Relaxed surfaces of Fe2Al3 (I4/mmm)

Miller indices refer to the conventional cell with roughly a = 3.0 Å, c = 13.9 Å. A slab's termination, or an adsorbate's site, needn't be the most stable one. Unless it was free, the lattice is the bulk crystal's, which may come from another functional.

A (001) slab (12 Al and 8 Fe atoms), relaxed in r2SCAN:
20
Lattice="4.1839 0 0 0 4.1762 0 0 0 26.6333" pbc="T T F"
Al 0 0 7.112
Al 2.092 2.088 7.112
Fe 2.092 0 8.314
Fe 0 2.088 8.314
Al 0 0 9.824
Al 2.092 2.088 9.824
Fe 2.092 0 11.23
Fe 0 2.088 11.23
Al 0 0 12.478
Al 2.092 2.088 12.478
Al 2.092 0 14.155
Al 0 2.088 14.155
Fe 0 0 15.403
Fe 2.092 2.088 15.403
Al 2.092 0 16.809
Al 0 2.088 16.809
Fe 0 0 18.319
Fe 2.092 2.088 18.319
Al 2.092 0 19.521
Al 0 2.088 19.521
